Relaxed structures: P42/nmc HfO2(101) on R-3m Sb2Te3(0001)

2 cells of HfO2(101) on 3 of Sb2Te3(0001), with [1-1-1] along [10-10]; the film is strained by +4.0% and +2.5% in the plane and −3.0% along its normal. The learned potential PET-MAD placed the film on the substrate, for up to three pairs of terminations. DFT then relaxed up to 6 Å on each side of the interface, with the rest of the substrate held and the rest of the film rigid, and the same atoms of each slab alone.

The strained slab of P42/nmc HfO2(101) alone (28 Hf and 56 O atoms), relaxed in r2SCAN+rVV10:
84
Lattice="0 7.4168 0 -6.4231 -3.7084 0 0 0 32" pbc="T T F"
O -0.871 0.156 6.554
O -4.203 0.893 6.744
O -4.325 -2.268 6.785
O -1.088 3.116 7.015
Hf -5.4 -0.607 7.416
Hf -2.31 1.208 7.468
Hf -5.627 3.379 7.608
Hf -2.338 4.766 7.672
O -3.507 3.115 8.094
O -0.328 5.406 8.096
O -2.841 -0.729 8.352
O -6.177 -2.383 8.547
O -5.237 -0.095 9.354
O -2.205 1.444 9.537
O -2.152 4.597 9.743
O -5.37 2.945 9.861
Hf -3.365 2.946 10.3
Hf -0.119 4.916 10.256
Hf -3.303 -0.597 10.364
Hf -0.113 1.159 10.499
O -4.48 -2.196 10.913
O -1.26 -0.504 10.916
O -4.095 1.081 11.232
O -0.797 2.942 11.195
O -3.314 3.25 12.339
O -0.103 5.104 12.339
O -6.277 -2.747 12.654
O -3.065 -0.893 12.654
Hf -4.25 4.867 13.144
Hf -1.038 6.721 13.144
Hf -4.266 1.191 13.254
Hf -1.055 3.045 13.254
O -5.455 -0.461 13.752
O -2.243 1.394 13.752
O -5.202 2.808 14.059
O -1.991 4.662 14.059
O -4.354 -2.366 15.181
O -1.142 -0.512 15.181
O -4.105 0.907 15.496
O -0.893 2.761 15.496
Hf -5.289 -0.75 15.986
Hf -2.078 1.105 15.986
Hf -5.306 2.991 16.095
Hf -2.094 4.845 16.095
O -3.283 3.194 16.593
O -0.071 5.048 16.593
O -6.242 -2.808 16.9
O -3.03 -0.954 16.9
O -5.393 -0.566 18.022
O -2.182 1.288 18.022
O -5.144 2.708 18.338
O -1.933 4.562 18.338
Hf -6.329 1.051 18.827
Hf -3.117 2.905 18.827
Hf -6.345 -2.625 18.937
Hf -3.134 -0.771 18.937
O -4.322 -2.422 19.435
O -1.111 -0.568 19.435
O -4.07 0.846 19.742
O -0.858 2.7 19.742
O -3.365 3.011 20.861
O -0.153 4.865 20.861
O -6.115 -2.896 21.173
O -2.904 -1.042 21.173
Hf -4.066 4.748 21.669
Hf -0.854 6.602 21.669
Hf -3.997 1.091 21.795
Hf -0.786 2.945 21.795
O -5.203 -0.59 22.279
O -1.992 1.264 22.279
O -5.267 2.468 22.645
O -2.056 4.322 22.645
O -4.519 4.736 23.645
O -1.308 6.59 23.645
O -3.812 0.722 23.974
O -0.601 2.576 23.974
Hf -4.957 -0.846 24.463
Hf -1.745 1.008 24.463
Hf -5.149 2.821 24.642
Hf -1.938 4.676 24.642
O -6.266 1.073 25.136
O -3.055 2.928 25.136
O -3.217 -1.405 25.464
O -0.005 0.449 25.464
